Relaxed structures from a DFT study of the gas-phase reaction Hf(CH3O)3Cp + Si(OH)(NH2)3 → Hf(OSi(NH2)3)(CH3O)3 + CpH; second reactant: a molecular model of a silanol on nitride, surface modeled: silicon nitride

They can include metastable forms and fragments. Learned potentials proposed many of the starting structures.

A free molecule (3 C, 15 H, 1 Hf, 3 N, 4 O and 1 Si atoms, singlet), relaxed in ωB97X-D3(BJ):
27
pbc="F F F"
Hf 0.08 -0.336 0.207
C -2.38 -2.199 -0.552
H -1.676 -3.049 -0.638
H -2.928 -2.116 -1.508
H -3.115 -2.445 0.236
O -1.715 -1.003 -0.257
C 1.117 -0.515 3.212
H 1.674 -1.433 2.947
H 0.392 -0.775 4.006
H 1.837 0.207 3.639
O 0.465 0.035 2.103
C 2 -2.971 -0.415
H 2.694 -2.68 -1.224
H 2.602 -3.284 0.457
H 1.42 -3.847 -0.76
O 1.154 -1.916 -0.082
N 0.919 3.656 -0.94
H 0.576 4.599 -1.011
H 1.891 3.592 -0.688
Si -0.049 2.274 -1.115
N -1.179 2.559 -2.369
H -1.94 1.908 -2.506
H -0.831 2.886 -3.258
N -1.042 1.825 0.295
H -0.799 2.261 1.176
H -2.048 1.817 0.195
O 0.881 0.95 -1.15

The reactants' complex (8 C, 21 H, 1 Hf, 3 N, 4 O and 1 Si atoms, singlet), relaxed in ωB97X-D3(BJ):
38
pbc="F F F"
Hf 0.239 -0.096 0.084
C -0.853 -0.732 2.908
H 0.093 -1.076 3.376
H -1.486 -0.324 3.719
H -1.36 -1.636 2.511
O -0.637 0.227 1.918
C -0.271 -3.277 -0.219
H -0.597 -3.735 0.734
H -0.844 -3.759 -1.033
H 0.796 -3.537 -0.365
O -0.479 -1.903 -0.212
C 0.515 -0.34 -2.99
H 0.084 0.028 -3.941
H 0.146 -1.372 -2.834
H 1.612 -0.399 -3.131
O 0.169 0.507 -1.927
C 2.521 0.865 0.697
H 2.624 1.938 0.862
C 2.704 0.188 -0.535
H 2.92 0.656 -1.494
C 2.488 -1.188 -0.313
H 2.524 -1.972 -1.069
C 2.193 -1.368 1.069
H 1.965 -2.316 1.558
C 2.229 -0.104 1.691
H 2.014 0.102 2.738
N -2.986 3.081 0.287
H -3.967 2.9 0.145
H -2.818 4.056 0.483
Si -1.821 2.149 -0.525
N -2.143 0.452 -0.357
H -2.432 -0.07 -1.172
H -2.573 0.11 0.491
N -0.253 2.294 0.253
H 0.405 2.923 -0.186
H -0.254 2.391 1.263
O -1.587 2.484 -2.098
H -0.88 1.853 -2.387
